Relaxed structures: P63/mmc Al5C3N(0001) on P63mc CdSe(0001)A

7 cells of Al5C3N(0001) on 4 of CdSe(0001)A, with [41-50] along [11-20]; the film is strained by −1.5% and −1.5% in the plane and +0.8% along its normal. The learned potential PET-MAD placed the film on the substrate, for up to three pairs of terminations. DFT then relaxed up to 6 Å on each side of the interface, with the rest of the substrate held and the rest of the film rigid, and the same atoms of each slab alone.

The interface (70 Al, 42 C, 28 Cd, 14 N and 28 Se atoms), relaxed in r2SCAN+rVV10:
182
Lattice="8.6569 0 0 -4.3285 7.4971 0 0 0 57.6" pbc="T T F"
Cd 6.493 3.735 6.78
Se 2.168 1.248 7.575
Se 6.497 1.343 7.81
Se -0.092 4.949 7.796
Se 4.42 4.94 7.815
Cd 2.167 6.235 8.475
Cd 0.19 2.4 8.777
Cd 4.155 2.378 8.78
Cd -2.165 6.456 8.778
Se 2.164 6.247 11.194
Se 0.008 2.495 11.398
Se 4.32 2.494 11.399
Se -2.165 6.257 11.4
Cd 2.164 1.25 12.204
Cd 6.493 1.25 12.204
Cd 0 4.998 12.204
Cd 4.329 4.998 12.204
Se 2.164 1.25 14.857
Se 6.493 1.25 14.857
Se 0 4.998 14.857
Se 4.329 4.998 14.857
Cd 0 2.499 15.728
Cd 4.329 2.499 15.728
Cd -2.164 6.248 15.728
Cd 2.164 6.248 15.728
Se 0 2.499 18.381
Se 4.329 2.499 18.381
Se -2.164 6.248 18.381
Se 2.164 6.248 18.381
Cd 2.164 1.25 19.253
Cd 6.493 1.25 19.253
Cd 0 4.998 19.253
Cd 4.329 4.998 19.253
Se 2.164 1.25 21.905
Se 6.493 1.25 21.905
Se 0 4.998 21.905
Se 4.329 4.998 21.905
Cd 0 2.499 22.777
Cd 4.329 2.499 22.777
Cd -2.164 6.248 22.777
Cd 2.164 6.248 22.777
Se -0.007 2.488 25.435
Se 4.326 2.511 25.431
Se -2.156 6.237 25.433
Se 2.162 6.247 25.381
Cd 2.167 1.245 26.317
Cd 6.471 1.226 26.288
Cd 0.028 4.995 26.287
Cd 4.309 5.025 26.292
Se 6.611 0.978 28.925
Se 4.031 5.029 28.93
Se 0.172 5.215 28.929
Se 2.178 1.236 28.965
Cd 4.591 2.513 29.399
Cd -0.124 2.692 29.359
Cd -2.28 6.007 29.383
Al 5.897 0.518 31.747
Al 0.911 4.859 31.744
Al 3.974 5.87 31.744
Al 6.482 3.75 31.885
Al 0.324 1.538 32.001
Al 3.308 2.69 32
Al -1.513 7.027 31.997
C 5.209 2.322 32.061
C -0.306 3.365 32.069
C -2.778 5.564 32.063
C 7.721 0.147 32.183
C 2.739 4.478 32.182
C 0.321 6.626 32.18
C 2.15 1.252 32.331
Al 5.234 2.301 34.048
Al -2.81 5.553 34.049
Al 7.702 0.149 34.094
Al -0.3 3.397 34.051
Al 2.749 4.492 34.093
Al 0.329 6.609 34.091
Al 2.15 1.251 34.204
C 6.478 3.75 35.027
C 5.863 0.544 35.099
C 0.283 1.617 35.116
C 3.402 2.685 35.114
C 0.906 4.82 35.1
C 4.011 5.887 35.1
C -1.561 6.947 35.114
Al 4.029 0.896 36.102
Al 7.104 1.97 36.084
Al 1.519 3.055 36.102
Al 4.625 4.098 36.084
Al -0.949 5.182 36.084
Al 2.15 6.249 36.1
Al -3.425 7.299 36.102
C 4.006 0.894 38.012
C 7.098 1.965 38.012
C 1.532 3.036 38.012
C 4.624 4.107 38.012
C -0.941 5.178 38.012
C 2.151 6.249 38.012
C -3.414 7.32 38.012
Al 5.861 0.537 38.315
Al 0.295 1.608 38.315
Al 3.387 2.679 38.315
Al 6.479 3.75 38.315
Al 0.914 4.821 38.315
Al 4.006 5.892 38.315
Al -1.56 6.963 38.315
N 5.86 0.537 40.325
Al 4.005 0.893 40.324
N 0.295 1.608 40.325
Al 7.097 1.964 40.324
N 3.387 2.679 40.325
Al 1.532 3.035 40.324
N 6.479 3.75 40.325
Al 4.623 4.106 40.324
N 0.913 4.821 40.325
Al -0.942 5.177 40.324
N 4.005 5.892 40.325
Al 2.15 6.248 40.324
N -1.56 6.963 40.325
Al -3.415 7.319 40.324
Al 5.859 0.536 42.335
Al 0.294 1.607 42.335
Al 3.386 2.678 42.335
Al 6.478 3.749 42.335
Al 0.913 4.82 42.335
Al 4.004 5.891 42.335
Al -1.561 6.962 42.335
C 4.005 0.893 42.64
C 7.096 1.964 42.64
C 1.531 3.035 42.64
C 4.623 4.106 42.64
C -0.942 5.177 42.64
C 2.15 6.248 42.64
C -3.416 7.319 42.64
Al 4.005 0.894 44.557
Al 7.097 1.965 44.557
Al 1.532 3.036 44.557
Al 4.623 4.107 44.557
Al -0.942 5.178 44.557
Al 2.15 6.249 44.557
Al -3.415 7.32 44.557
C 5.86 0.537 45.555
C 0.295 1.608 45.555
C 3.386 2.679 45.555
C 6.478 3.75 45.555
C 0.913 4.821 45.555
C 4.005 5.892 45.555
C -1.56 6.963 45.555
Al 7.715 0.18 46.55
Al 2.15 1.251 46.55
Al 5.241 2.322 46.55
Al -0.324 3.393 46.55
Al 2.768 4.464 46.55
Al -2.797 5.535 46.55
Al 0.294 6.606 46.55
C 7.718 0.179 48.459
C 2.153 1.25 48.459
C 5.245 2.321 48.459
C -0.321 3.392 48.459
C 2.771 4.463 48.459
C -2.794 5.534 48.459
C 0.298 6.605 48.459
Al 5.862 0.535 48.789
Al 0.297 1.607 48.789
Al 3.389 2.678 48.789
Al 6.481 3.749 48.789
Al 0.916 4.82 48.789
Al 4.008 5.891 48.789
Al -1.558 6.962 48.789
Al 7.717 0.178 50.697
Al 2.152 1.249 50.697
Al 5.244 2.32 50.697
Al -0.321 3.391 50.697
Al 2.771 4.462 50.697
Al -2.795 5.533 50.697
Al 0.297 6.604 50.697
N 5.862 0.535 50.836
N 0.297 1.606 50.836
N 3.389 2.677 50.836
N 6.481 3.748 50.836
N 0.915 4.819 50.836
N 4.007 5.89 50.836
N -1.558 6.961 50.836

The strained slab of P63/mmc Al5C3N(0001) alone (70 Al, 42 C and 14 N atoms), relaxed in r2SCAN+rVV10:
126
Lattice="8.6569 0 0 -4.3285 7.4971 0 0 0 32" pbc="T T F"
Al 5.861 0.539 6.546
Al 0.295 1.61 6.546
Al 3.387 2.681 6.546
Al 6.479 3.752 6.546
Al 0.914 4.823 6.546
Al 4.006 5.894 6.546
Al -1.56 6.965 6.546
C 7.716 0.182 6.793
C 2.151 1.253 6.793
C 5.242 2.324 6.793
C -0.323 3.395 6.793
C 2.769 4.466 6.793
C -2.796 5.537 6.793
C 0.296 6.608 6.793
Al 7.716 0.182 8.729
Al 2.151 1.253 8.729
Al 5.243 2.324 8.729
Al -0.322 3.395 8.729
Al 2.769 4.466 8.729
Al -2.796 5.537 8.729
Al 0.296 6.608 8.729
C 5.861 0.539 9.734
C 0.296 1.61 9.733
C 3.388 2.681 9.734
C 6.479 3.752 9.733
C 0.914 4.823 9.734
C 4.006 5.894 9.733
C -1.559 6.965 9.733
Al 4.006 0.896 10.732
Al 7.098 1.967 10.732
Al 1.532 3.038 10.732
Al 4.624 4.109 10.732
Al -0.941 5.18 10.732
Al 2.151 6.251 10.732
Al -3.414 7.322 10.732
C 4.006 0.897 12.648
C 7.098 1.968 12.648
C 1.533 3.039 12.648
C 4.625 4.11 12.648
C -0.94 5.181 12.648
C 2.151 6.252 12.648
C -3.414 7.323 12.648
Al 5.861 0.54 12.951
Al 0.296 1.611 12.951
Al 3.388 2.682 12.951
Al 6.48 3.753 12.951
Al 0.914 4.824 12.951
Al 4.006 5.895 12.951
Al -1.559 6.966 12.951
N 5.861 0.54 14.962
Al 4.005 0.896 14.96
N 0.296 1.611 14.962
Al 7.097 1.967 14.96
N 3.387 2.682 14.962
Al 1.532 3.038 14.96
N 6.479 3.753 14.962
Al 4.624 4.109 14.96
N 0.914 4.824 14.962
Al -0.941 5.18 14.96
N 4.006 5.895 14.962
Al 2.151 6.251 14.96
N -1.559 6.966 14.962
Al -3.415 7.322 14.96
Al 5.86 0.539 16.971
Al 0.295 1.61 16.971
Al 3.387 2.681 16.971
Al 6.478 3.752 16.971
Al 0.913 4.823 16.971
Al 4.005 5.894 16.971
Al -1.56 6.965 16.971
C 4.005 0.896 17.276
C 7.097 1.967 17.276
C 1.532 3.038 17.276
C 4.623 4.109 17.276
C -0.942 5.18 17.276
C 2.15 6.251 17.276
C -3.415 7.322 17.276
Al 4.006 0.897 19.193
Al 7.097 1.968 19.193
Al 1.532 3.039 19.193
Al 4.624 4.11 19.193
Al -0.941 5.181 19.193
Al 2.151 6.252 19.193
Al -3.415 7.323 19.193
C 5.86 0.54 20.191
C 0.295 1.611 20.191
C 3.387 2.682 20.191
C 6.479 3.753 20.191
C 0.914 4.824 20.191
C 4.005 5.895 20.191
C -1.56 6.966 20.191
Al 7.715 0.183 21.186
Al 2.15 1.254 21.186
Al 5.242 2.325 21.186
Al -0.323 3.396 21.186
Al 2.768 4.467 21.186
Al -2.797 5.538 21.186
Al 0.295 6.609 21.186
C 7.719 0.182 23.095
C 2.153 1.253 23.095
C 5.245 2.324 23.095
C -0.32 3.395 23.095
C 2.772 4.466 23.095
C -2.793 5.537 23.095
C 0.298 6.608 23.095
Al 5.863 0.539 23.425
Al 0.298 1.609 23.425
Al 3.39 2.68 23.425
Al 6.482 3.752 23.425
Al 0.916 4.823 23.425
Al 4.008 5.894 23.425
Al -1.557 6.965 23.425
Al 7.718 0.181 25.334
Al 2.153 1.252 25.334
Al 5.245 2.323 25.334
Al -0.321 3.394 25.334
Al 2.771 4.465 25.334
Al -2.794 5.536 25.334
Al 0.298 6.607 25.334
N 5.863 0.538 25.472
N 0.298 1.609 25.472
N 3.389 2.68 25.472
N 6.481 3.751 25.472
N 0.916 4.822 25.472
N 4.008 5.893 25.472
N -1.557 6.964 25.472

The interface (70 Al, 42 C, 28 Cd, 14 N and 28 Se atoms), relaxed in r2SCAN+rVV10:
182
Lattice="8.6569 0 0 -4.3285 7.4971 0 0 0 57.6" pbc="T T F"
Cd 6.493 3.735 6.683
Se 2.168 1.248 7.478
Se 6.497 1.343 7.713
Se -0.092 4.949 7.699
Se 4.42 4.94 7.718
Cd 2.167 6.235 8.378
Cd 0.19 2.4 8.68
Cd 4.155 2.378 8.683
Cd -2.165 6.456 8.681
Se 2.164 6.247 11.097
Se 0.008 2.495 11.301
Se 4.32 2.494 11.302
Se -2.165 6.257 11.303
Cd 2.164 1.25 12.107
Cd 6.493 1.25 12.107
Cd 0 4.998 12.107
Cd 4.329 4.998 12.107
Se 2.164 1.25 14.76
Se 6.493 1.25 14.76
Se 0 4.998 14.76
Se 4.329 4.998 14.76
Cd 0 2.499 15.631
Cd 4.329 2.499 15.631
Cd -2.164 6.248 15.631
Cd 2.164 6.248 15.631
Se 0 2.499 18.284
Se 4.329 2.499 18.284
Se -2.164 6.248 18.284
Se 2.164 6.248 18.284
Cd 2.164 1.25 19.156
Cd 6.493 1.25 19.156
Cd 0 4.998 19.156
Cd 4.329 4.998 19.156
Se 2.164 1.25 21.808
Se 6.493 1.25 21.808
Se 0 4.998 21.808
Se 4.329 4.998 21.808
Cd 0 2.499 22.68
Cd 4.329 2.499 22.68
Cd -2.164 6.248 22.68
Cd 2.164 6.248 22.68
Se 0.012 2.489 25.301
Se 2.138 6.25 25.288
Se 4.394 2.528 25.351
Se -2.171 6.246 25.368
Cd 6.546 1.219 26.233
Cd 2.196 1.297 26.163
Cd 0.019 4.96 26.213
Cd 4.262 5.039 26.2
Se 6.686 0.933 28.833
Se 2.224 1.299 28.809
Se 0.275 5.146 28.812
Cd -2.098 6.123 28.91
Se 4.206 5.027 28.956
Cd 4.641 2.441 29.14
Cd -0.102 2.652 29.368
Al 4.112 5.362 31.624
N -0.206 2.858 31.891
Al 5.977 0.025 32.047
N 2.258 0.717 32.049
N 5.327 1.825 31.951
N 2.885 3.949 31.972
N -2.687 5.033 31.955
N 0.41 6.102 32.022
N 3.506 7.131 31.967
Al 1.035 4.323 32.11
Al 0.413 1.053 32.169
Al 3.465 2.156 32.179
Al 6.581 3.245 32.151
Al -1.435 6.449 32.188
Al 5.351 1.796 34.032
Al 2.923 4 33.996
Al -2.754 5.039 34.002
Al 0.421 6.097 34.032
Al 3.502 7.084 33.987
Al 2.259 0.727 34.064
Al -0.203 2.873 34.053
C 5.987 0.026 34.346
C 0.384 1.075 34.334
C 3.494 2.175 34.345
C 6.59 3.246 34.31
C 1.037 4.296 34.33
C -1.451 6.428 34.355
C 4.116 5.372 34.469
Al 5.984 0.019 36.262
Al 0.39 1.074 36.261
Al 3.497 2.176 36.265
Al 6.583 3.245 36.252
Al 1.039 4.303 36.258
Al 4.116 5.375 36.325
Al -1.452 6.432 36.269
C 2.261 0.733 37.272
C 5.353 1.804 37.272
C -0.212 2.875 37.272
C 2.88 3.946 37.272
C -2.685 5.017 37.272
C 0.406 6.088 37.272
C 3.498 7.159 37.272
Al 4.117 0.376 38.269
Al 7.208 1.447 38.269
Al 1.643 2.518 38.269
Al 4.735 3.589 38.269
Al -0.83 4.66 38.269
Al 2.261 5.731 38.269
Al -3.304 6.802 38.269
C 4.116 0.377 40.187
C 7.208 1.448 40.187
C 1.642 2.518 40.187
C 4.734 3.59 40.187
C -0.831 4.66 40.187
C 2.261 5.732 40.187
C -3.304 6.803 40.187
Al 2.261 0.734 40.49
Al 5.353 1.805 40.49
Al -0.212 2.876 40.49
Al 2.879 3.947 40.49
Al -2.686 5.018 40.49
Al 0.406 6.089 40.49
Al 3.498 7.16 40.49
Al 4.117 0.376 42.499
N 2.262 0.733 42.501
Al 7.209 1.447 42.499
N 5.353 1.804 42.501
Al 1.644 2.518 42.499
N -0.212 2.875 42.501
Al 4.735 3.589 42.499
N 2.88 3.946 42.501
Al -0.83 4.66 42.499
N -2.685 5.017 42.501
Al 2.262 5.731 42.499
N 0.406 6.088 42.501
Al -3.303 6.802 42.499
N 3.498 7.159 42.501
Al 2.263 0.734 44.511
Al 5.354 1.805 44.511
Al -0.211 2.876 44.511
Al 2.881 3.947 44.511
Al -2.684 5.018 44.511
Al 0.407 6.089 44.511
Al 3.499 7.16 44.511
C 4.117 0.376 44.816
C 7.209 1.447 44.816
C 1.644 2.518 44.816
C 4.736 3.589 44.816
C -0.829 4.66 44.816
C 2.262 5.731 44.816
C -3.303 6.802 44.816
Al 4.12 0.375 46.729
Al 7.212 1.446 46.729
Al 1.647 2.517 46.729
Al 4.738 3.588 46.729
Al -0.827 4.659 46.729
Al 2.265 5.73 46.729
Al -3.3 6.801 46.729
C 2.265 0.733 47.716
C 5.356 1.804 47.716
C -0.209 2.875 47.716
C 2.883 3.946 47.716
C -2.682 5.017 47.716
C 0.41 6.088 47.716
C 3.501 7.159 47.716
Al 5.976 0.02 48.731
Al 0.41 1.091 48.731
Al 3.502 2.162 48.731
Al 6.594 3.233 48.731
Al 1.029 4.304 48.731
Al 4.12 5.375 48.731
Al -1.445 6.446 48.731
C 5.973 0.015 50.669
C 0.408 1.087 50.669
C 3.5 2.158 50.669
C 6.591 3.229 50.669
C 1.026 4.3 50.669
C 4.118 5.371 50.669
C -1.447 6.442 50.669
Al 2.263 0.73 50.937
Al 5.355 1.801 50.937
Al -0.211 2.872 50.937
Al 2.881 3.943 50.937
Al -2.684 5.014 50.937
Al 0.408 6.085 50.937
Al 3.5 7.156 50.937

The strained slab of P63/mmc Al5C3N(0001) alone (70 Al, 42 C and 14 N atoms), relaxed in r2SCAN+rVV10:
126
Lattice="8.6569 0 0 -4.3285 7.4971 0 0 0 32" pbc="T T F"
N 2.273 0.734 6.529
N 5.364 1.805 6.529
N -0.201 2.876 6.529
N 2.891 3.947 6.529
N -2.674 5.018 6.529
N 0.418 6.089 6.529
N 3.51 7.16 6.529
Al 5.983 0.02 6.665
Al 0.418 1.091 6.665
Al 3.509 2.162 6.665
Al 6.601 3.233 6.665
Al 1.036 4.304 6.665
Al 4.128 5.375 6.665
Al -1.437 6.446 6.665
Al 2.273 0.734 8.571
Al 5.365 1.805 8.571
Al -0.2 2.876 8.571
Al 2.891 3.947 8.571
Al -2.674 5.018 8.571
Al 0.418 6.089 8.571
Al 3.51 7.16 8.571
C 5.983 0.02 8.894
C 0.418 1.091 8.894
C 3.51 2.162 8.894
C 6.601 3.233 8.894
C 1.036 4.304 8.894
C 4.128 5.375 8.894
C -1.437 6.446 8.894
Al 5.983 0.021 10.808
Al 0.418 1.092 10.808
Al 3.51 2.163 10.808
Al 6.601 3.234 10.808
Al 1.036 4.305 10.808
Al 4.128 5.376 10.808
Al -1.437 6.447 10.808
C 2.273 0.735 11.807
C 5.365 1.806 11.807
C -0.2 2.877 11.807
C 2.891 3.948 11.807
C -2.674 5.019 11.807
C 0.418 6.09 11.807
C 3.51 7.161 11.807
Al 4.128 0.378 12.805
Al 7.22 1.449 12.805
Al 1.655 2.52 12.805
Al 4.747 3.591 12.805
Al -0.819 4.662 12.805
Al 2.273 5.733 12.805
Al -3.292 6.804 12.805
C 4.128 0.379 14.722
C 7.219 1.45 14.722
C 1.654 2.521 14.722
C 4.746 3.592 14.722
C -0.819 4.663 14.722
C 2.273 5.734 14.722
C -3.293 6.805 14.722
Al 2.273 0.736 15.026
Al 5.364 1.807 15.026
Al -0.201 2.878 15.026
Al 2.891 3.949 15.026
Al -2.674 5.02 15.026
Al 0.418 6.091 15.026
Al 3.509 7.162 15.026
Al 4.129 0.378 17.035
N 2.273 0.736 17.036
Al 7.22 1.449 17.035
N 5.365 1.807 17.036
Al 1.655 2.52 17.035
N -0.2 2.878 17.036
Al 4.747 3.591 17.035
N 2.892 3.949 17.036
Al -0.818 4.662 17.035
N -2.674 5.02 17.036
Al 2.274 5.733 17.035
N 0.418 6.091 17.036
Al -3.291 6.804 17.035
N 3.51 7.162 17.036
Al 2.274 0.736 19.047
Al 5.366 1.807 19.047
Al -0.199 2.878 19.047
Al 2.893 3.949 19.047
Al -2.672 5.02 19.047
Al 0.419 6.091 19.047
Al 3.511 7.162 19.047
C 4.129 0.378 19.351
C 7.221 1.449 19.351
C 1.656 2.521 19.351
C 4.747 3.591 19.351
C -0.818 4.662 19.351
C 2.274 5.734 19.351
C -3.291 6.804 19.351
Al 4.132 0.377 21.264
Al 7.223 1.448 21.264
Al 1.658 2.519 21.264
Al 4.75 3.59 21.264
Al -0.815 4.661 21.264
Al 2.277 5.732 21.264
Al -3.288 6.803 21.264
C 2.276 0.735 22.252
C 5.368 1.806 22.252
C -0.197 2.877 22.252
C 2.895 3.948 22.252
C -2.671 5.019 22.252
C 0.421 6.09 22.252
C 3.513 7.161 22.252
Al 5.987 0.022 23.266
Al 0.422 1.093 23.266
Al 3.514 2.164 23.266
Al 6.606 3.235 23.266
Al 1.04 4.306 23.266
Al 4.132 5.378 23.266
Al -1.433 6.449 23.266
C 5.985 0.018 25.205
C 0.42 1.089 25.205
C 3.511 2.16 25.205
C 6.603 3.231 25.205
C 1.038 4.302 25.205
C 4.13 5.373 25.205
C -1.435 6.444 25.205
Al 2.275 0.732 25.472
Al 5.366 1.803 25.472
Al -0.199 2.874 25.472
Al 2.893 3.945 25.472
Al -2.672 5.016 25.472
Al 0.42 6.087 25.472
Al 3.511 7.158 25.472

The interface (70 Al, 42 C, 28 Cd, 14 N and 28 Se atoms), relaxed in r2SCAN+rVV10:
182
Lattice="8.6569 0 0 -4.3285 7.4971 0 0 0 60.48" pbc="T T F"
Se 2.164 1.189 7.521
Se -0.056 5.033 7.524
Se 4.388 5.036 7.525
Cd 0.44 2.755 8.605
Cd 3.894 2.754 8.599
Cd 2.164 5.75 8.598
Cd -2.161 6.254 8.61
Se -0.002 2.505 11.198
Se 4.327 2.504 11.196
Se 2.164 6.253 11.193
Se -2.165 6.254 11.268
Cd 2.163 1.253 12.088
Cd 6.491 1.254 12.081
Cd -0.002 5.006 12.087
Cd 4.331 5.004 12.087
Se 2.164 1.25 14.737
Se 6.493 1.25 14.737
Se 0 4.998 14.737
Se 4.329 4.998 14.737
Cd 0 2.499 15.608
Cd 4.329 2.499 15.608
Cd -2.164 6.248 15.608
Cd 2.164 6.248 15.608
Se 0 2.499 18.261
Se 4.329 2.499 18.261
Se -2.164 6.248 18.261
Se 2.164 6.248 18.261
Cd 2.164 1.25 19.133
Cd 6.493 1.25 19.133
Cd 0 4.998 19.133
Cd 4.329 4.998 19.133
Se 2.164 1.25 21.785
Se 6.493 1.25 21.785
Se 0 4.998 21.785
Se 4.329 4.998 21.785
Cd 0 2.499 22.657
Cd 4.329 2.499 22.657
Cd -2.164 6.248 22.657
Cd 2.164 6.248 22.657
Se 0 2.499 25.31
Se 4.329 2.499 25.31
Se -2.164 6.248 25.31
Se 2.164 6.248 25.31
Cd 2.162 1.274 26.089
Cd 0.018 4.988 26.08
Cd 4.307 4.987 26.087
Cd 6.49 1.25 26.431
Se 2.18 1.261 28.715
Se 0.007 4.955 28.704
Se 4.294 5.005 28.713
Cd -2.162 6.236 28.878
Se 6.486 1.245 29.302
Cd 0.162 2.557 29.912
Cd 4.181 2.605 29.905
Cd 2.131 6.064 29.907
Se 2.158 3.744 31.344
Al 2.145 3.752 33.871
Al 1.536 0.548 34.035
Al 4.607 1.609 34.038
Al -0.942 2.692 34.036
Al 5.226 4.827 34.035
Al -0.327 5.883 34.034
Al 2.769 6.956 34.037
C -0.325 0.9 34.27
C 2.765 1.973 34.306
C 5.855 3.039 34.271
C 0.298 4.109 34.303
C 3.381 5.178 34.306
C -2.182 6.253 34.275
C 0.912 7.321 34.271
Al -0.325 0.898 36.218
Al 2.761 1.986 36.225
Al 5.858 3.041 36.218
Al 0.311 4.108 36.224
Al 3.373 5.169 36.225
Al -2.18 6.253 36.22
Al 0.911 7.323 36.218
C 1.526 0.54 37.224
C 4.625 1.613 37.222
C -0.943 2.68 37.221
C 2.149 3.754 37.241
C 5.244 4.823 37.224
C -0.324 5.9 37.223
C 2.764 6.969 37.222
Al 3.386 0.185 38.221
Al 6.477 1.255 38.222
Al 0.909 2.324 38.225
Al 4.007 3.397 38.225
Al -1.561 4.467 38.221
Al 1.529 5.542 38.225
Al 4.621 6.61 38.221
C 3.386 0.184 40.139
C 6.478 1.255 40.139
C 0.912 2.326 40.139
C 4.004 3.397 40.139
C -1.561 4.468 40.139
C 1.531 5.539 40.139
C 4.622 6.61 40.139
Al 1.53 0.541 40.443
Al 4.622 1.612 40.443
Al -0.943 2.683 40.443
Al 2.149 3.755 40.443
Al 5.241 4.825 40.443
Al -0.325 5.896 40.443
Al 2.767 6.968 40.443
Al 3.385 0.185 42.452
N 1.53 0.542 42.453
Al 6.477 1.256 42.452
N 4.622 1.613 42.453
Al 0.911 2.327 42.452
N -0.943 2.684 42.453
Al 4.003 3.398 42.452
N 2.149 3.755 42.453
Al -1.562 4.469 42.452
N 5.24 4.826 42.453
Al 1.53 5.54 42.452
N -0.325 5.897 42.453
Al 4.622 6.611 42.452
N 2.767 6.968 42.453
Al 1.529 0.542 44.463
Al 4.621 1.613 44.463
Al -0.944 2.684 44.463
Al 2.148 3.755 44.463
Al 5.239 4.826 44.463
Al -0.326 5.897 44.463
Al 2.766 6.968 44.463
C 3.384 0.185 44.768
C 6.476 1.256 44.768
C 0.911 2.327 44.768
C 4.002 3.398 44.768
C -1.563 4.469 44.768
C 1.529 5.54 44.768
C 4.621 6.611 44.768
Al 3.386 0.185 46.685
Al 6.478 1.256 46.685
Al 0.912 2.327 46.685
Al 4.004 3.398 46.685
Al -1.561 4.469 46.685
Al 1.531 5.54 46.685
Al 4.622 6.611 46.685
C 1.53 0.542 47.683
C 4.622 1.613 47.683
C -0.943 2.684 47.683
C 2.149 3.755 47.683
C 5.24 4.826 47.683
C -0.325 5.897 47.683
C 2.767 6.968 47.683
Al -0.325 0.899 48.677
Al 2.767 1.97 48.677
Al 5.859 3.041 48.677
Al 0.293 4.112 48.677
Al 3.385 5.184 48.677
Al -2.18 6.255 48.677
Al 0.912 7.325 48.677
C -0.324 0.896 50.587
C 2.768 1.967 50.587
C 5.86 3.038 50.587
C 0.295 4.109 50.587
C 3.386 5.18 50.587
C -2.179 6.251 50.587
C 0.913 7.322 50.587
Al 1.53 0.539 50.917
Al 4.622 1.61 50.917
Al -0.943 2.681 50.917
Al 2.149 3.752 50.917
Al 5.241 4.823 50.917
Al -0.325 5.894 50.917
Al 2.767 6.965 50.917
Al -0.325 0.896 52.825
Al 2.766 1.967 52.825
Al 5.858 3.038 52.825
Al 0.293 4.109 52.825
Al 3.385 5.18 52.825
Al -2.18 6.251 52.825
Al 0.911 7.322 52.825
N 1.53 0.539 52.964
N 4.622 1.61 52.964
N -0.943 2.681 52.964
N 2.148 3.752 52.964
N 5.24 4.823 52.964
N -0.325 5.894 52.964
N 2.767 6.965 52.964
